Relaxed crystal structures

FeCoAlSi (F-43m), relaxed in r2SCAN:
{"group": "F-43m", "cell": {"a": 5.549}, "sites": [["Fe", "4a", 0, 0, 0], ["Si", "4c", 0.25, 0.25, 0.25], ["Co", "4b", 0.5, 0.5, 0.5], ["Al", "4d", 0.75, 0.75, 0.75]]}

CoNiAlSi (F-43m), relaxed in r2SCAN:
{"group": "F-43m", "cell": {"a": 5.608}, "sites": [["Ni", "4a", 0, 0, 0], ["Si", "4c", 0.25, 0.25, 0.25], ["Co", "4b", 0.5, 0.5, 0.5], ["Al", "4d", 0.75, 0.75, 0.75]]}

ReCoAlSi (F-43m), relaxed in r2SCAN:
{"group": "F-43m", "cell": {"a": 5.8}, "sites": [["Re", "4a", 0, 0, 0], ["Si", "4c", 0.25, 0.25, 0.25], ["Co", "4b", 0.5, 0.5, 0.5], ["Al", "4d", 0.75, 0.75, 0.75]]}

Ag2AuAl (F-43m), relaxed in r2SCAN:
{"group": "F-43m", "cell": {"a": 6.436}, "sites": [["Ag", "4a", 0, 0, 0], ["Ag", "4c", 0.25, 0.25, 0.25], ["Au", "4b", 0.5, 0.5, 0.5], ["Al", "4d", 0.75, 0.75, 0.75]]}

FeCoAlB (F-43m), relaxed in r2SCAN:
{"group": "F-43m", "cell": {"a": 5.309}, "sites": [["Fe", "4a", 0, 0, 0], ["B", "4c", 0.25, 0.25, 0.25], ["Co", "4b", 0.5, 0.5, 0.5], ["Al", "4d", 0.75, 0.75, 0.75]]}

FeCoAlGe (F-43m), relaxed in r2SCAN:
{"group": "F-43m", "cell": {"a": 5.692}, "sites": [["Fe", "4a", 0, 0, 0], ["Ge", "4c", 0.25, 0.25, 0.25], ["Co", "4b", 0.5, 0.5, 0.5], ["Al", "4d", 0.75, 0.75, 0.75]]}
